Relaxed structures: F-43m GaN(110) on Fd-3m MgSc2S4(110)

6 cells of GaN(110) on 1 of MgSc2S4(110), with [1-1-1] along [1-10]; the film is strained by −3.5% and −3.5% in the plane and +2.2% along its normal. The learned potential PET-MAD placed the film on the substrate, for up to three pairs of terminations. DFT then relaxed up to 6 Å on each side of the interface, with the rest of the substrate held and the rest of the film rigid, and the same atoms of each slab alone.

The strained slab of F-43m GaN(110) alone (72 Ga and 72 N atoms), relaxed in r2SCAN+rVV10:
144
Lattice="7.5195 0 0 0 10.6342 0 0 0 32" pbc="T T F"
N 0.728 0.223 7.01
N 5.741 1.996 7.01
N 3.235 3.768 7.01
N 0.728 5.54 7.01
N 5.741 7.313 7.01
N 3.234 9.085 7.01
Ga 6.443 0.33 7.249
Ga 3.936 2.103 7.249
Ga 1.43 3.875 7.249
Ga 6.443 5.647 7.249
Ga 3.936 7.42 7.249
Ga 1.43 9.192 7.249
Ga 1.316 1.056 8.655
N 3.213 1.081 8.696
Ga 6.329 2.829 8.655
N 0.707 2.853 8.696
Ga 3.823 4.601 8.655
N 5.72 4.626 8.696
Ga 1.316 6.373 8.655
N 3.214 6.398 8.696
Ga 6.329 8.146 8.655
N 0.707 8.17 8.696
Ga 3.823 9.918 8.655
N 5.72 9.943 8.696
N 0.714 0.206 10.312
Ga 6.328 0.17 10.33
Ga 3.822 1.942 10.33
N 5.727 1.978 10.312
Ga 1.315 3.715 10.33
N 3.221 3.751 10.312
N 0.714 5.523 10.312
Ga 6.329 5.487 10.33
Ga 3.822 7.259 10.33
N 5.727 7.295 10.312
Ga 1.316 9.032 10.33
N 3.221 9.068 10.312
Ga 1.311 1.051 11.935
N 3.216 1.086 11.941
Ga 6.324 2.823 11.935
N 0.71 2.859 11.941
Ga 3.818 4.596 11.935
N 5.723 4.631 11.941
Ga 1.311 6.368 11.935
N 3.216 6.403 11.941
Ga 6.324 8.14 11.935
N 0.71 8.176 11.941
Ga 3.818 9.913 11.935
N 5.723 9.948 11.941
N 0.71 0.202 13.559
Ga 6.325 0.167 13.559
Ga 3.818 1.939 13.559
N 5.723 1.974 13.559
Ga 1.312 3.712 13.559
N 3.216 3.746 13.559
N 0.71 5.519 13.559
Ga 6.325 5.484 13.559
Ga 3.818 7.256 13.559
N 5.723 7.291 13.559
Ga 1.312 9.029 13.559
N 3.216 9.063 13.559
Ga 1.312 1.053 15.184
N 3.216 1.088 15.184
Ga 6.325 2.825 15.184
N 0.71 2.86 15.184
Ga 3.818 4.598 15.184
N 5.723 4.632 15.184
Ga 1.312 6.37 15.184
N 3.216 6.405 15.184
Ga 6.325 8.143 15.184
N 0.71 8.177 15.184
Ga 3.818 9.915 15.184
N 5.723 9.95 15.184
N 0.71 0.202 16.808
Ga 6.325 0.167 16.809
Ga 3.818 1.939 16.809
N 5.723 1.974 16.808
Ga 1.312 3.712 16.809
N 3.216 3.746 16.808
N 0.71 5.519 16.808
Ga 6.325 5.484 16.809
Ga 3.818 7.256 16.809
N 5.723 7.291 16.808
Ga 1.312 9.029 16.809
N 3.216 9.063 16.808
Ga 1.312 1.053 18.434
N 3.216 1.088 18.433
Ga 6.325 2.825 18.434
N 0.71 2.86 18.433
Ga 3.818 4.598 18.434
N 5.723 4.632 18.433
Ga 1.312 6.37 18.434
N 3.216 6.405 18.433
Ga 6.325 8.143 18.434
N 0.71 8.177 18.433
Ga 3.818 9.915 18.434
N 5.723 9.95 18.433
N 0.71 0.202 20.058
Ga 6.325 0.167 20.058
Ga 3.818 1.939 20.058
N 5.723 1.974 20.058
Ga 1.312 3.712 20.058
N 3.216 3.746 20.058
N 0.71 5.519 20.058
Ga 6.325 5.484 20.058
Ga 3.818 7.256 20.058
N 5.723 7.291 20.058
Ga 1.312 9.029 20.058
N 3.216 9.063 20.058
Ga 1.317 1.06 21.661
N 3.221 1.096 21.685
Ga 6.33 2.833 21.661
N 0.715 2.868 21.685
Ga 3.824 4.605 21.661
N 5.728 4.641 21.685
Ga 1.317 6.378 21.661
N 3.221 6.413 21.685
N 0.715 8.185 21.685
Ga 6.33 8.15 21.661
Ga 3.824 9.922 21.661
N 5.728 9.958 21.685
N 0.706 0.2 23.295
Ga 6.329 0.176 23.34
Ga 3.822 1.948 23.34
N 5.719 1.973 23.295
Ga 1.316 3.721 23.34
N 3.212 3.745 23.295
N 0.706 5.518 23.295
Ga 6.329 5.493 23.34
Ga 3.822 7.266 23.34
N 5.719 7.29 23.295
Ga 1.316 9.038 23.34
N 3.212 9.062 23.295
Ga 1.43 1.222 24.734
Ga 6.443 2.995 24.734
Ga 3.937 4.767 24.734
Ga 1.43 6.539 24.734
Ga 6.443 8.312 24.734
Ga 3.937 10.084 24.734
N 3.232 1.111 24.981
N 0.725 2.884 24.981
N 5.738 4.656 24.981
N 3.232 6.428 24.981
N 0.725 8.201 24.981
N 5.738 9.973 24.981
